Relaxed structures: P-3m1 MgBe2N2(0001) on Pca21 HfO2(210)

8 cells of MgBe2N2(0001) on 1 of HfO2(210), with [1-100] along [001]; the film is strained by −1.0% and −3.8% in the plane and +0.9% along its normal. The learned potential PET-MAD placed the film on the substrate, for up to three pairs of terminations. DFT then relaxed up to 6 Å on each side of the interface, with the rest of the substrate held and the rest of the film rigid, and the same atoms of each slab alone.

The interface (64 Be, 32 Hf, 32 Mg, 64 N and 64 O atoms), relaxed in r2SCAN+rVV10:
256
Lattice="5.0371 0 0 0 11.3077 0 0 0 51.84" pbc="T T F"
O 1.145 0.818 6.684
O 0.89 6.325 6.685
Hf 0.137 10.591 7.355
Hf 2.059 5.002 7.511
O 1.354 8.991 7.468
O 3.919 8.879 7.625
O 0.923 3.382 7.652
O 3.427 3.358 7.731
O 3.421 0.025 8.041
Hf 2.258 1.742 8.074
Hf 0.121 7.396 8.194
O 3.447 6.15 8.399
Hf 2.619 9.496 9.06
O 0.978 5.498 9.204
O 0.901 10.839 9.163
Hf 4.829 3.634 9.347
O 1.148 2.039 9.774
O 1.318 8.009 9.898
O 3.681 1.97 9.973
O 3.848 7.971 10.085
O 3.191 4.414 10.392
Hf 2.591 6.344 10.422
Hf 4.982 0.486 10.745
O 3.268 10.613 10.697
O 0.644 3.852 11.412
Hf 2.443 2.752 11.48
Hf 0.015 8.207 11.765
O 0.719 10.094 11.773
O 1.261 6.49 12.08
O 3.779 6.416 12.221
O 1.261 1.196 12.268
O 3.779 1.123 12.409
O 3.213 8.821 12.688
Hf 2.522 10.729 12.713
O 3.213 3.809 13.022
Hf 0.003 4.918 13.015
Hf 2.522 7.142 13.789
O 0.694 8.252 13.782
Hf 0.003 1.331 14.092
O 0.694 3.239 14.117
O 1.261 10.938 14.396
O 3.779 10.864 14.537
O 1.261 5.644 14.584
O 3.779 5.571 14.725
O 3.213 1.961 15.004
Hf 2.522 3.869 15.029
O 3.213 8.257 15.338
Hf 0.003 9.366 15.332
Hf 2.522 0.283 16.105
O 0.694 1.392 16.099
Hf 0.003 5.779 16.408
O 0.694 7.687 16.433
O 1.261 4.078 16.712
O 3.779 4.004 16.853
O 1.261 10.092 16.9
O 3.779 10.018 17.041
O 3.213 6.409 17.32
Hf 2.522 8.317 17.345
Hf 0.003 2.506 17.648
O 3.213 1.397 17.654
Hf 2.522 4.73 18.421
O 0.694 5.839 18.415
O 0.694 0.827 18.749
Hf 0.003 10.227 18.724
O 1.261 8.525 19.028
O 1.261 3.232 19.216
O 3.779 8.452 19.169
O 3.78 3.135 19.373
O 3.218 10.853 19.637
Hf 2.516 1.445 19.673
O 3.177 5.831 19.985
Hf 5.005 6.913 19.951
Hf 2.501 9.173 20.722
O 0.741 10.328 20.764
Hf 5.033 3.35 21.04
O 0.65 5.25 21.087
O 1.283 1.697 21.342
O 3.81 1.552 21.545
O 1.213 7.672 21.485
O 3.711 7.592 21.665
O 3.234 4.003 21.976
Hf 2.441 5.897 22.07
O 3.36 10.204 22.276
Hf 0.046 0.099 22.356
Hf 2.556 2.265 23.094
O 0.719 3.412 23.092
Hf 4.918 7.773 23.266
O 0.835 9.612 23.455
O 1.116 6.207 23.692
O 1.332 0.777 23.759
O 3.667 6.103 23.767
O 3.779 0.745 24.189
Hf 2.563 10.382 24.186
Hf 4.873 4.613 24.37
O 3.191 3.495 24.549
O 3.62 8.691 24.538
Be 3.621 0.734 26.017
Be 3.31 3.4 26.127
Be 3.577 8.893 26.124
Be 1.038 1.978 26.25
Be 3.444 6.28 26.348
N 0.232 3.505 26.37
Be 1.041 7.652 26.401
Be 0.904 10.486 26.353
N 2.629 10.484 26.371
Be 1.143 4.903 26.485
N 0.148 6.227 26.589
N 0.166 0.613 26.751
N 2.668 1.997 26.764
N 0.187 9.055 26.791
N 2.702 4.865 26.86
N 2.66 7.633 26.857
Mg 1.859 0.613 28.103
Mg 4.339 1.978 28.096
Mg 4.361 4.831 28.125
Mg 4.356 10.492 28.101
Mg 1.914 3.398 28.183
Mg 4.357 7.686 28.171
Mg 1.863 9.066 28.15
Mg 1.898 6.267 28.258
N 3.547 0.588 29.549
N 1.031 2.013 29.553
N 3.563 3.416 29.56
N 1.03 4.831 29.561
N 3.559 6.25 29.592
N 1.027 7.661 29.587
N 3.547 9.087 29.564
N 1.041 10.493 29.552
Be 0.19 0.594 30.014
Be 2.71 1.996 30.033
Be 0.187 3.415 30.029
Be 0.19 9.086 30.033
Be 2.704 10.495 30.032
Be 2.719 4.83 30.05
Be 0.179 6.248 30.052
Be 2.708 7.675 30.06
Be 3.556 0.595 31.363
Be 1.038 2.009 31.363
Be 3.556 3.422 31.363
Be 1.038 4.836 31.363
Be 3.556 6.249 31.363
Be 1.038 7.663 31.363
Be 3.556 9.076 31.363
Be 1.038 10.49 31.363
N 0.192 0.596 31.839
N 2.711 2.009 31.839
N 0.192 3.423 31.839
N 2.711 4.836 31.839
N 0.192 6.25 31.839
N 2.711 7.663 31.839
N 0.192 9.077 31.839
N 2.711 10.49 31.839
Mg 1.875 0.596 33.244
Mg 4.394 2.009 33.244
Mg 1.875 3.423 33.244
Mg 4.394 4.836 33.244
Mg 1.875 6.25 33.244
Mg 4.394 7.663 33.244
Mg 1.875 9.076 33.244
Mg 4.394 10.49 33.244
N 3.559 0.595 34.65
N 1.041 2.009 34.65
N 3.559 3.422 34.65
N 1.041 4.836 34.65
N 3.559 6.249 34.65
N 1.041 7.663 34.65
N 3.559 9.076 34.65
N 1.041 10.49 34.65
Be 0.195 0.596 35.125
Be 2.714 2.009 35.125
Be 0.195 3.423 35.125
Be 2.714 4.836 35.125
Be 0.195 6.25 35.125
Be 2.714 7.663 35.125
Be 0.195 9.076 35.125
Be 2.714 10.49 35.125
Be 3.556 0.595 36.46
Be 1.038 2.009 36.46
Be 3.556 3.422 36.46
Be 1.038 4.836 36.46
Be 3.556 6.249 36.46
Be 1.038 7.663 36.46
Be 3.556 9.076 36.46
Be 1.038 10.49 36.46
N 0.192 0.596 36.936
N 2.711 2.009 36.936
N 0.192 3.423 36.936
N 2.711 4.836 36.936
N 0.192 6.25 36.936
N 2.711 7.663 36.936
N 0.192 9.077 36.936
N 2.711 10.49 36.936
Mg 1.875 0.596 38.341
Mg 4.394 2.009 38.341
Mg 1.875 3.423 38.341
Mg 4.394 4.836 38.341
Mg 1.875 6.25 38.341
Mg 4.394 7.663 38.341
Mg 1.875 9.076 38.341
Mg 4.394 10.49 38.341
N 3.559 0.595 39.746
N 1.041 2.009 39.746
N 3.559 3.422 39.746
N 1.041 4.836 39.746
N 3.559 6.249 39.746
N 1.041 7.663 39.746
N 3.559 9.076 39.746
N 1.041 10.49 39.746
Be 0.195 0.596 40.222
Be 2.714 2.009 40.222
Be 0.195 3.423 40.222
Be 2.714 4.836 40.222
Be 0.195 6.25 40.222
Be 2.714 7.663 40.222
Be 0.195 9.076 40.222
Be 2.714 10.49 40.222
Be 3.561 0.596 41.541
Be 1.043 2.009 41.541
Be 3.561 3.423 41.541
Be 1.043 4.836 41.541
Be 3.561 6.25 41.541
Be 1.043 7.663 41.541
Be 3.561 9.077 41.541
Be 1.043 10.49 41.541
N 0.198 0.596 42.009
N 2.717 2.009 42.009
N 0.198 3.423 42.009
N 2.717 4.836 42.009
N 0.198 6.25 42.009
N 2.717 7.663 42.009
N 0.198 9.077 42.009
N 2.717 10.49 42.009
Mg 1.893 0.595 43.417
Mg 4.412 2.009 43.417
Mg 1.893 3.422 43.417
Mg 4.412 4.835 43.417
Mg 1.893 6.249 43.417
Mg 4.412 7.662 43.417
Mg 1.893 9.076 43.417
Mg 4.412 10.489 43.417
N 3.59 0.594 44.869
N 1.071 2.007 44.869
N 3.59 3.42 44.869
N 1.071 4.834 44.869
N 3.59 6.247 44.869
N 1.071 7.661 44.869
N 3.59 9.074 44.869
N 1.071 10.488 44.869
Be 0.228 0.594 45.222
Be 2.747 2.008 45.222
Be 0.228 3.421 45.222
Be 2.747 4.835 45.222
Be 0.228 6.248 45.222
Be 2.747 7.662 45.222
Be 0.228 9.075 45.222
Be 2.747 10.488 45.222

The strained slab of P-3m1 MgBe2N2(0001) alone (64 Be, 32 Mg and 64 N atoms), relaxed in r2SCAN+rVV10:
160
Lattice="5.0371 0 0 0 11.3077 0 0 0 32" pbc="T T F"
Be 3.469 0.631 6.552
Be 0.951 2.045 6.552
Be 3.469 3.458 6.552
Be 0.951 4.871 6.552
Be 3.469 6.285 6.552
Be 0.95 7.699 6.552
Be 3.469 9.112 6.552
Be 0.95 10.526 6.552
N 0.109 0.631 6.906
N 2.628 2.045 6.906
N 0.109 3.458 6.906
N 2.628 4.872 6.905
N 0.11 6.285 6.906
N 2.628 7.699 6.906
N 0.11 9.112 6.906
N 2.628 10.525 6.906
Mg 1.807 0.631 8.361
Mg 4.325 2.045 8.361
Mg 1.807 3.458 8.361
Mg 4.325 4.872 8.361
Mg 1.807 6.285 8.361
Mg 4.325 7.699 8.361
Mg 1.807 9.112 8.361
Mg 4.325 10.525 8.361
N 3.498 0.631 9.774
N 0.98 2.045 9.774
N 3.498 3.458 9.774
N 0.98 4.872 9.774
N 3.499 6.285 9.774
N 0.98 7.699 9.774
N 3.498 9.112 9.774
N 0.98 10.525 9.774
Be 0.135 0.631 10.248
Be 2.654 2.045 10.248
Be 0.135 3.458 10.248
Be 2.654 4.872 10.248
Be 0.135 6.285 10.248
Be 2.654 7.699 10.248
Be 0.135 9.112 10.248
Be 2.654 10.525 10.248
Be 3.503 0.631 11.571
Be 0.984 2.045 11.571
Be 3.503 3.458 11.571
Be 0.984 4.872 11.571
Be 3.503 6.285 11.571
Be 0.984 7.698 11.571
Be 3.503 9.112 11.571
Be 0.984 10.525 11.571
N 0.139 0.632 12.046
N 2.657 2.045 12.046
N 0.139 3.458 12.046
N 2.657 4.872 12.046
N 0.139 6.285 12.046
N 2.657 7.699 12.046
N 0.139 9.112 12.046
N 2.657 10.526 12.046
Mg 1.821 0.631 13.452
Mg 4.34 2.045 13.452
Mg 1.821 3.458 13.452
Mg 4.34 4.872 13.452
Mg 1.821 6.285 13.452
Mg 4.34 7.699 13.452
Mg 1.821 9.112 13.452
Mg 4.34 10.526 13.452
N 3.506 0.631 14.857
N 0.987 2.045 14.857
N 3.506 3.458 14.857
N 0.987 4.872 14.857
N 3.506 6.285 14.857
N 0.987 7.699 14.857
N 3.506 9.112 14.857
N 0.987 10.525 14.857
Be 0.142 0.631 15.332
Be 2.66 2.045 15.332
Be 0.142 3.458 15.332
Be 2.66 4.872 15.332
Be 0.142 6.285 15.332
Be 2.66 7.699 15.332
Be 0.142 9.112 15.332
Be 2.66 10.526 15.332
Be 3.503 0.631 16.668
Be 0.984 2.045 16.668
Be 3.503 3.458 16.668
Be 0.984 4.872 16.668
Be 3.503 6.285 16.668
Be 0.984 7.698 16.668
Be 3.503 9.112 16.668
Be 0.984 10.525 16.668
N 0.139 0.632 17.143
N 2.657 2.045 17.143
N 0.139 3.458 17.143
N 2.657 4.872 17.143
N 0.139 6.285 17.143
N 2.657 7.699 17.143
N 0.139 9.112 17.143
N 2.657 10.526 17.143
Mg 1.821 0.631 18.549
Mg 4.34 2.045 18.549
Mg 1.821 3.458 18.549
Mg 4.34 4.872 18.549
Mg 1.821 6.285 18.549
Mg 4.34 7.699 18.549
Mg 1.821 9.112 18.549
Mg 4.34 10.526 18.549
N 3.506 0.631 19.954
N 0.987 2.045 19.954
N 3.506 3.458 19.954
N 0.987 4.872 19.954
N 3.506 6.285 19.954
N 0.987 7.699 19.954
N 3.506 9.112 19.954
N 0.987 10.525 19.954
Be 0.142 0.631 20.429
Be 2.66 2.045 20.429
Be 0.142 3.458 20.429
Be 2.66 4.872 20.429
Be 0.142 6.285 20.429
Be 2.66 7.699 20.429
Be 0.142 9.112 20.429
Be 2.66 10.526 20.429
Be 3.508 0.632 21.748
Be 0.989 2.045 21.748
Be 3.508 3.458 21.748
Be 0.989 4.872 21.748
Be 3.508 6.285 21.748
Be 0.989 7.699 21.748
Be 3.508 9.112 21.748
Be 0.989 10.526 21.748
N 0.145 0.632 22.217
N 2.663 2.045 22.217
N 0.145 3.458 22.217
N 2.663 4.872 22.217
N 0.145 6.285 22.217
N 2.663 7.699 22.217
N 0.145 9.112 22.217
N 2.663 10.526 22.217
Mg 1.84 0.631 23.625
Mg 4.359 2.044 23.625
Mg 1.84 3.458 23.625
Mg 4.359 4.871 23.625
Mg 1.84 6.285 23.625
Mg 4.359 7.698 23.625
Mg 1.84 9.112 23.625
Mg 4.359 10.525 23.625
N 3.536 0.629 25.076
N 1.017 2.043 25.076
N 3.536 3.456 25.076
N 1.017 4.87 25.076
N 3.536 6.283 25.076
N 1.017 7.697 25.076
N 3.536 9.11 25.076
N 1.017 10.524 25.076
Be 0.174 0.63 25.43
Be 2.693 2.043 25.43
Be 0.174 3.457 25.43
Be 2.693 4.87 25.43
Be 0.174 6.284 25.43
Be 2.693 7.697 25.43
Be 0.174 9.111 25.43
Be 2.693 10.524 25.43
